Relaxed structures: AuPb2 with Co on 2 of 8 Au sites

The cell and atoms relaxed within their starting symmetry. The learned potential PET-MAD chose the sites of any additives.

The crystal (Au6Co2Pb16), relaxed in r2SCAN:
{"group": "I4/m", "cell": {"a": 10.399, "c": 11.286}, "sites": [["Au", "4e", 0, 0, 0.1378], ["Au", "8g", 0, 0.5, 0.1249], ["Co", "4e", 0, 0, 0.3974], ["Pb", "8h", 0.0889, 0.247, 0], ["Pb", "8h", 0.0911, 0.2355, 0.5], ["Pb", "16i", 0.0897, 0.7568, 0.2548]]}
